Mg3Y2As4 (P-43m)

The formula and the starting structure were drawn at random, so another structure may well be more stable.

VASP relaxed the cell in PBE, with PBE PAW potentials (Mg, As, Y_sv), a 450 eV cutoff, Gaussian smearing of 0.02 eV. That geometry also served for the hybrid HSE06@PBE (GPAW) and mBJ (VASP). A copy was also relaxed with the machine-learned potential MACE-MPA-0.

Computing times, on virtual CPUs of a shared server
Method | k-points | One run
PBE (VASP) | 4×4×4 | not given
mBJ (VASP) | 4×4×4 | not given
HSE06@PBE (GPAW) | 3×3×3 | 94 s on 4 CPUs
MACE-MPA-0 | n/a | under 1 s on 1 CPU
One run is the wall time to compute the 9-atom cell from scratch, at fixed geometry with those k-points, plus any analysis of its bands, orbitals and charges, which differs between methods.

The HSE06@PBE k-mesh misses a band edge, which was reached by a step of 0.23 eV along the PBE bands.

The crystal is cubic (P-43m). Its primitive cell in POSCAR format:
Mg3Y2As4
1.0
-6.4165 0 0
0 -6.4165 0
0 0 6.4165
Mg As Y
3 4 2
Direct
0 0 0.5
0 0.5 0
0.5 0 0
0.2451 0.2451 0.2451
0.2451 0.7549 0.7549
0.7549 0.7549 0.2451
0.7549 0.2451 0.7549
0 0 0
0.5 0.5 0.5

At 0 K, PBE finds no imaginary vibration at the zone centre, though MACE-MPA-0 finds a vibration that is very soft or unstable.

Band gap (eV): PBE gives 1.32, HSE06@PBE gives 1.98, mBJ gives 1.84
Formation energy (eV/atom): PBE gives −0.762, MACE-MPA-0 gives −0.700
Volume per atom (Å³): PBE gives 29.35, MACE-MPA-0 gives 29.49
Mean static permittivity: PBE gives 12.0
Bulk modulus (GPa): PBE gives 48, MACE-MPA-0 gives 51
Harmonic-mean electron mass (m_e): PBE gives 0.439, mBJ gives 0.501
Harmonic-mean hole mass (m_e): PBE gives 0.49, mBJ gives 0.61
Long-wavelength refractive index: PBE gives 2.86

In PBE the gap is indirect; the valence edge is mainly As p; the conduction edge is mainly Y d.